Relaxed surfaces of Al3MgAs3Te (Pmn21)

Miller indices refer to the conventional cell with roughly a = 8.3 Å, b = 7.2 Å, c = 6.8 Å. A slab's termination, or an adsorbate's site, needn't be the most stable one. Unless it was free, the lattice is the bulk crystal's, which may come from another functional.

A (010) slab (12 Al, 12 As, 4 Mg and 4 Te atoms), relaxed in r2SCAN:
32
Lattice="6.7549 0 0 0 8.3275 0 0 0 26.4832" pbc="T T F"
Te 6.13 0 6.974
As 5.84 4.164 7.187
Mg 3.497 0 7.696
Al 3.608 4.164 7.978
As 2.374 2.168 8.485
Al 6.63 2.217 8.464
Al 6.63 6.11 8.464
As 2.374 6.159 8.485
Al 3.312 1.936 10.746
Al 3.312 6.392 10.746
As 5.762 2.021 10.756
As 5.762 6.307 10.756
Al 6.686 0 11.722
As 2.377 0 11.904
Te 2.519 4.164 12.137
Mg 6.416 4.164 12.06
Te 5.896 0 14.346
Mg 3.038 0 14.423
As 5.754 4.164 14.579
Al 3.308 4.164 14.761
As 2.384 2.143 15.727
Al 6.69 2.228 15.737
Al 6.69 6.099 15.737
As 2.384 6.184 15.727
Al 3.252 1.947 18.019
As 5.751 1.995 17.998
As 5.751 6.332 17.998
Al 3.252 6.381 18.019
Al 0.231 0 18.505
Mg 0.119 4.164 18.787
As 2.463 0 19.297
Te 2.752 4.164 19.509

A (120) slab (24 Al, 24 As, 8 Mg and 8 Te atoms), relaxed in r2SCAN:
64
Lattice="6.7549 0 0 0 18.1518 0 0 0 26.7373" pbc="T T F"
As 5.798 1.393 7.05
As 2.406 3.863 7.204
As 5.84 8.429 7.545
Al 3.529 1.817 7.733
Al 0.135 3.367 7.873
Te 2.647 11.091 8.073
Al 3.666 8.688 8.393
Te 6.092 15.65 8.421
Mg 6.711 10.576 8.58
As 2.36 0.107 8.97
Al 6.619 0.096 8.969
Mg 3.453 15.947 9.096
Al 3.322 4.855 9.229
As 5.777 4.844 9.419
Al 6.679 7.113 9.378
As 2.385 7.084 9.641
Al 3.319 12.008 10.528
As 5.777 12.032 10.476
As 2.386 14.255 10.688
Al 6.676 14.314 10.682
Al 3.299 0.786 11.143
As 5.754 0.875 11.134
Te 2.526 3.394 11.48
Mg 6.412 3.373 11.492
Te 5.916 8.107 11.885
Mg 3.049 8.075 11.986
As 2.385 10.576 12.261
Al 6.691 10.72 12.336
Al 3.303 15.336 12.678
As 5.754 15.327 12.71
Al 6.676 17.565 12.837
As 2.371 17.588 12.957
As 5.749 4.384 13.781
Al 3.298 4.407 13.901
As 2.376 6.645 14.027
Al 6.68 6.636 14.059
Al 3.314 11.252 14.401
As 5.763 11.396 14.476
Mg 6.426 13.898 14.752
Te 2.538 13.865 14.852
Mg 3.035 0.447 15.246
Te 5.903 0.426 15.257
As 2.376 2.945 15.603
Al 6.676 3.034 15.594
As 5.764 7.717 16.05
Al 3.298 7.658 16.055
Al 6.697 9.964 16.21
As 2.4 9.94 16.261
As 5.762 14.888 17.096
As 2.399 17.128 17.318
Al 3.302 14.859 17.359
Al 6.699 17.118 17.508
Mg 0.076 6.026 17.642
Al 3.241 3.725 17.768
As 5.738 3.713 17.768
Mg 3.333 11.396 18.158
Te 2.715 6.322 18.316
Al 0.289 13.284 18.344
Te 6.024 10.881 18.664
Al 3.513 0.454 18.864
Al 0.152 2.003 19.004
As 2.462 13.543 19.192
As 5.783 18.11 19.533
As 2.421 2.428 19.688

A (230) slab (30 Al, 30 As, 10 Mg and 10 Te atoms), relaxed in r2SCAN:
80
Lattice="6.7549 0 0 0 28.8536 0 0 0 24.8026" pbc="T T F"
As 5.834 0.401 6.973
Te 2.653 3.101 7.14
As 2.394 24.694 7.141
As 5.786 22.222 7.245
Mg 6.735 2.644 7.73
Al 3.656 0.762 7.769
Al 3.52 22.719 7.881
Al 0.123 24.271 7.853
Al 6.662 28.161 8.944
As 5.823 11.249 8.955
Te 6.079 18.52 9.028
As 2.41 6.646 9.1
Al 3.303 25.886 9.059
Te 2.625 13.949 9.189
As 5.76 25.911 9.221
As 2.368 28.15 9.172
As 2.349 21.153 9.289
Al 6.607 21.161 9.304
As 5.718 4.271 9.447
Al 3.231 4.378 9.464
Mg 6.685 13.501 9.739
Mg 3.448 18.881 9.707
Al 0.17 6.324 9.841
Al 3.646 11.593 9.761
Al 6.658 10.149 10.926
Al 3.29 7.828 11.03
As 2.366 10.109 11.147
As 5.747 7.896 11.213
As 2.348 3.073 11.338
Mg 3.016 0.541 11.374
Te 5.896 0.526 11.356
Al 6.643 3.155 11.443
Al 6.668 17.456 11.416
Al 3.288 22.061 11.373
As 5.749 22.171 11.373
Mg 6.39 24.709 11.445
Al 3.289 15.121 11.534
As 5.753 15.16 11.465
As 2.378 17.382 11.472
Te 2.523 24.704 11.477
Te 5.9 11.366 13.325
As 5.756 18.689 13.331
As 2.375 20.91 13.337
Al 6.666 20.949 13.269
Al 3.265 4.062 13.36
Te 2.519 6.69 13.446
Mg 6.393 6.675 13.428
Mg 3.013 11.361 13.357
As 2.371 13.899 13.43
Al 6.665 14.009 13.429
Al 3.291 18.614 13.387
As 5.725 4.144 13.465
As 2.37 28.174 13.59
As 5.743 25.962 13.656
Al 6.667 28.242 13.773
Al 3.28 25.921 13.877
Al 3.547 0.892 14.962
Al 0.268 24.477 15.042
Mg 0.071 17.189 15.096
Mg 3.308 22.569 15.063
Al 6.608 2.838 15.339
As 2.341 2.945 15.356
Al 3.23 14.909 15.499
As 5.726 14.917 15.514
As 5.746 7.92 15.63
As 2.383 10.159 15.582
Te 6.002 22.121 15.613
As 5.787 0.57 15.702
Al 6.681 10.184 15.744
Te 2.701 17.55 15.775
As 2.445 24.821 15.848
Al 3.285 7.909 15.858
Al 0.142 13.351 16.921
Al 0.279 6.455 17.034
Al 3.5 11.8 16.95
Mg 3.357 4.573 17.073
As 2.409 13.848 17.558
Te 6.031 4.116 17.663
As 5.771 11.376 17.661
As 2.456 6.815 17.83

A (110) slab (12 Al, 12 As, 4 Mg and 4 Te atoms), relaxed in r2SCAN:
32
Lattice="6.7549 0 0 0 11.0204 0 0 0 24.2471" pbc="T T F"
Te 2.655 2.461 7.05
As 5.837 10.792 7.366
Mg 6.738 2.115 7.716
Al 3.656 0.266 8.083
As 2.416 6.312 8.328
As 5.725 4.037 9.1
Al 3.237 4.148 9.094
Al 0.18 6.127 9.118
Al 6.67 10.075 9.503
As 2.377 10.085 9.723
Al 3.296 7.821 10.012
As 5.753 7.916 10.189
As 2.359 3.209 11.178
Al 6.655 3.312 11.267
Mg 3.021 0.717 11.648
Te 5.905 0.709 11.643
Te 2.528 7.165 12.604
Mg 6.398 7.157 12.599
Al 3.277 4.563 12.98
As 5.737 4.665 13.069
As 2.376 10.979 14.058
Al 6.673 0.053 14.235
As 5.754 8.81 14.524
Al 3.292 8.819 14.744
Al 3.557 1.747 15.129
As 2.347 3.837 15.147
Al 6.614 3.726 15.153
As 5.794 1.562 15.919
Al 0.279 7.608 16.164
Mg 3.36 5.759 16.531
As 2.459 8.103 16.881
Te 6.033 5.413 17.197
